Relaxed structures: P4/mmm CoPt(100) on P-3m1 SnSe2(0001)

5 cells of CoPt(100) on 4 of SnSe2(0001), with [001] along [11-20]; the film is strained by +3.3% and −0.6% in the plane and −1.5% along its normal. The learned potential PET-MAD placed the film on the substrate, for up to three pairs of terminations. DFT then relaxed up to 6 Å on each side of the interface, with the rest of the substrate held and the rest of the film rigid, and the same atoms of each slab alone.

The interface (25 Co, 25 Pt, 32 Se and 16 Sn atoms), relaxed in r2SCAN+rVV10:
98
Lattice="3.8345 0 0 0 13.2831 0 0 0 50.4" pbc="T T F"
Se 1.925 1.112 7.419
Se 0.008 4.433 7.419
Se 1.925 7.754 7.419
Se 0.008 11.075 7.419
Sn 0.008 0.003 8.987
Sn 1.925 3.324 8.987
Sn 0.008 6.645 8.987
Sn 1.925 9.966 8.987
Se 0.005 2.217 10.56
Se 1.922 5.537 10.56
Se 0.005 8.858 10.56
Se 1.922 12.179 10.56
Se 1.917 1.107 13.593
Se 0 4.428 13.593
Se 1.917 7.748 13.593
Se 0 11.069 13.593
Sn 0 0 15.169
Sn 1.917 3.321 15.169
Sn 0 6.642 15.169
Sn 1.917 9.962 15.169
Se 0 2.214 16.744
Se 1.917 5.535 16.744
Se 0 8.855 16.744
Se 1.917 12.176 16.744
Se 1.917 1.107 19.814
Se 0 4.428 19.814
Se 1.917 7.748 19.814
Se 0 11.069 19.814
Sn 0 0 21.389
Sn 1.917 3.321 21.389
Sn 0 6.642 21.389
Sn 1.917 9.962 21.389
Se 0 2.214 22.965
Se 1.917 5.535 22.965
Se 0 8.855 22.965
Se 1.917 12.176 22.965
Se 3.826 11.091 25.57
Se 1.886 1.236 25.97
Se 1.883 7.773 26.059
Se 3.817 4.522 26.208
Sn 1.915 10.134 27.233
Sn 3.803 13.193 27.358
Sn 1.906 3.318 27.641
Sn 3.798 6.826 27.762
Se 3.82 2.266 29.312
Se 3.824 9.548 29.341
Se 1.82 5.297 29.974
Se 1.99 12.637 30.051
Co 3.652 11.228 31.194
Co 3.608 0.836 31.302
Co 3.636 3.466 31.329
Co 3.672 6.148 31.315
Co 3.645 8.662 31.446
Pt 1.706 2.07 32.524
Pt 1.728 4.734 32.511
Pt 1.732 7.395 32.508
Pt 1.732 10.038 32.52
Pt 1.648 12.692 32.508
Co 3.621 0.742 33.876
Co 3.633 3.374 33.885
Co 3.638 6.053 33.896
Co 3.643 8.724 33.907
Co 3.626 11.354 33.864
Pt 1.714 4.716 35.146
Pt 1.712 12.687 35.145
Pt 1.714 2.057 35.17
Pt 1.718 7.379 35.169
Pt 1.718 10.034 35.168
Co 3.631 0.732 36.479
Co 3.631 3.389 36.479
Co 3.631 6.045 36.479
Co 3.631 8.702 36.479
Co 3.631 11.358 36.479
Pt 1.714 2.06 37.795
Pt 1.714 4.717 37.795
Pt 1.714 7.374 37.795
Pt 1.714 10.03 37.795
Pt 1.714 12.687 37.795
Co 3.631 0.732 39.11
Co 3.631 3.389 39.11
Co 3.631 6.045 39.11
Co 3.631 8.702 39.11
Co 3.631 11.358 39.11
Pt 1.714 2.06 40.426
Pt 1.714 4.717 40.426
Pt 1.714 7.374 40.426
Pt 1.714 10.03 40.426
Pt 1.714 12.687 40.426
Co 3.631 0.732 41.742
Co 3.631 3.389 41.742
Co 3.631 6.045 41.742
Co 3.631 8.702 41.742
Co 3.631 11.358 41.742
Pt 1.714 2.06 43.058
Pt 1.714 4.717 43.058
Pt 1.714 7.374 43.058
Pt 1.714 10.03 43.058
Pt 1.714 12.687 43.058

The strained slab of P4/mmm CoPt(100) alone (25 Co and 25 Pt atoms), relaxed in r2SCAN+rVV10:
50
Lattice="3.8345 0 0 0 13.2831 0 0 0 25.6" pbc="T T F"
Co 3.621 0.749 7.146
Co 3.621 3.406 7.146
Co 3.621 6.063 7.146
Co 3.621 8.719 7.146
Co 3.621 11.376 7.146
Pt 1.704 2.078 8.123
Pt 1.704 4.735 8.123
Pt 1.704 7.391 8.123
Pt 1.704 10.048 8.123
Pt 1.704 12.704 8.123
Co 3.621 0.736 9.585
Co 3.621 3.393 9.585
Co 3.621 6.049 9.585
Co 3.621 8.706 9.585
Co 3.621 11.363 9.585
Pt 1.704 2.07 10.824
Pt 1.704 4.726 10.824
Pt 1.704 7.383 10.824
Pt 1.704 10.04 10.824
Pt 1.704 12.696 10.824
Co 3.621 0.739 12.142
Co 3.621 3.396 12.142
Co 3.621 6.052 12.142
Co 3.621 8.709 12.142
Co 3.621 11.366 12.142
Pt 1.704 2.067 13.458
Pt 1.704 4.724 13.458
Pt 1.704 7.381 13.458
Pt 1.704 10.037 13.458
Pt 1.704 12.694 13.458
Co 3.621 0.739 14.774
Co 3.621 3.396 14.774
Co 3.621 6.052 14.774
Co 3.621 8.709 14.774
Co 3.621 11.366 14.774
Pt 1.704 2.067 16.089
Pt 1.704 4.724 16.089
Pt 1.704 7.381 16.089
Pt 1.704 10.037 16.089
Pt 1.704 12.694 16.089
Co 3.621 0.739 17.405
Co 3.621 3.396 17.405
Co 3.621 6.052 17.405
Co 3.621 8.709 17.405
Co 3.621 11.366 17.405
Pt 1.704 2.067 18.721
Pt 1.704 4.724 18.721
Pt 1.704 7.381 18.721
Pt 1.704 10.037 18.721
Pt 1.704 12.694 18.721

The interface (25 Co, 25 Pt, 32 Se and 16 Sn atoms), relaxed in r2SCAN+rVV10:
98
Lattice="3.8345 0 0 0 13.2831 0 0 0 50.4" pbc="T T F"
Se 1.925 1.112 7.29
Se 0.008 4.433 7.29
Se 1.925 7.754 7.29
Se 0.008 11.075 7.29
Sn 0.008 0.003 8.858
Sn 1.925 3.324 8.858
Sn 0.008 6.645 8.858
Sn 1.925 9.966 8.858
Se 0.005 2.217 10.431
Se 1.922 5.537 10.431
Se 0.005 8.858 10.431
Se 1.922 12.179 10.431
Se 1.917 1.107 13.464
Se 0 4.428 13.464
Se 1.917 7.748 13.464
Se 0 11.069 13.464
Sn 0 0 15.04
Sn 1.917 3.321 15.04
Sn 0 6.642 15.04
Sn 1.917 9.962 15.04
Se 0 2.214 16.615
Se 1.917 5.535 16.615
Se 0 8.855 16.615
Se 1.917 12.176 16.615
Se 1.917 1.107 19.684
Se 0 4.428 19.684
Se 1.917 7.748 19.684
Se 0 11.069 19.684
Sn 0 0 21.26
Sn 1.917 3.321 21.26
Sn 0 6.642 21.26
Sn 1.917 9.962 21.26
Se 0 2.214 22.835
Se 1.917 5.535 22.835
Se 0 8.855 22.835
Se 1.917 12.176 22.835
Se 3.832 4.54 25.55
Se 1.914 1.144 25.792
Se 1.913 7.91 25.915
Se 3.831 11.226 25.905
Sn 1.915 3.411 27.06
Sn 3.83 6.661 27.348
Sn 3.831 0.152 27.499
Sn 1.913 10.145 27.481
Se 3.832 3.051 29.123
Se 3.83 9.076 29.151
Se 1.914 12.505 29.566
Se 1.914 6.128 30.092
Pt 3.832 4.687 31.193
Pt 3.832 12.692 31.226
Pt 3.832 2.045 31.312
Pt 3.832 7.42 31.261
Pt 3.832 10.06 31.327
Co 1.915 0.768 32.622
Co 1.915 3.403 32.601
Co 1.915 8.788 32.63
Co 1.915 6.102 32.67
Co 1.915 11.429 32.651
Pt 3.832 2.126 33.924
Pt 3.832 4.79 33.884
Pt 3.832 7.451 33.92
Pt 3.832 10.117 33.932
Pt 3.832 12.762 33.903
Co 1.915 3.47 35.228
Co 1.915 0.823 35.267
Co 1.915 6.132 35.267
Co 1.915 8.805 35.259
Co 1.915 11.457 35.269
Pt 3.832 2.162 36.555
Pt 3.832 4.818 36.555
Pt 3.832 7.475 36.555
Pt 3.832 10.132 36.555
Pt 3.832 12.788 36.555
Co 1.915 0.833 37.871
Co 1.915 3.49 37.871
Co 1.915 6.147 37.871
Co 1.915 8.803 37.871
Co 1.915 11.46 37.871
Pt 3.832 2.162 39.186
Pt 3.832 4.818 39.186
Pt 3.832 7.475 39.186
Pt 3.832 10.132 39.186
Pt 3.832 12.788 39.186
Co 1.915 0.833 40.502
Co 1.915 3.49 40.502
Co 1.915 6.147 40.502
Co 1.915 8.803 40.502
Co 1.915 11.46 40.502
Pt 3.832 2.162 41.818
Pt 3.832 4.818 41.818
Pt 3.832 7.475 41.818
Pt 3.832 10.132 41.818
Pt 3.832 12.788 41.818
Co 1.915 0.833 43.133
Co 1.915 3.49 43.133
Co 1.915 6.147 43.133
Co 1.915 8.803 43.133
Co 1.915 11.46 43.133

The strained slab of P4/mmm CoPt(100) alone (25 Co and 25 Pt atoms), relaxed in r2SCAN+rVV10:
50
Lattice="3.8345 0 0 0 13.2831 0 0 0 25.6" pbc="T T F"
Pt 3.832 2.158 6.912
Pt 3.832 4.815 6.912
Pt 3.832 7.471 6.912
Pt 3.832 10.128 6.912
Pt 3.832 12.784 6.912
Co 1.915 0.829 8.192
Co 1.915 3.486 8.192
Co 1.915 6.143 8.192
Co 1.915 8.799 8.192
Co 1.915 11.456 8.192
Pt 3.832 2.157 9.524
Pt 3.832 4.814 9.524
Pt 3.832 7.471 9.524
Pt 3.832 10.127 9.524
Pt 3.832 12.784 9.524
Co 1.915 0.829 10.867
Co 1.915 3.486 10.867
Co 1.915 6.143 10.867
Co 1.915 8.799 10.867
Co 1.915 11.456 10.867
Pt 3.832 2.157 12.142
Pt 3.832 4.814 12.142
Pt 3.832 7.471 12.142
Pt 3.832 10.127 12.142
Pt 3.832 12.784 12.142
Co 1.915 0.829 13.458
Co 1.915 3.486 13.458
Co 1.915 6.142 13.458
Co 1.915 8.799 13.458
Co 1.915 11.456 13.458
Pt 3.832 2.157 14.774
Pt 3.832 4.814 14.774
Pt 3.832 7.471 14.774
Pt 3.832 10.127 14.774
Pt 3.832 12.784 14.774
Co 1.915 0.829 16.089
Co 1.915 3.486 16.089
Co 1.915 6.142 16.089
Co 1.915 8.799 16.089
Co 1.915 11.456 16.089
Pt 3.832 2.157 17.405
Pt 3.832 4.814 17.405
Pt 3.832 7.471 17.405
Pt 3.832 10.127 17.405
Pt 3.832 12.784 17.405
Co 1.915 0.829 18.721
Co 1.915 3.486 18.721
Co 1.915 6.142 18.721
Co 1.915 8.799 18.721
Co 1.915 11.456 18.721
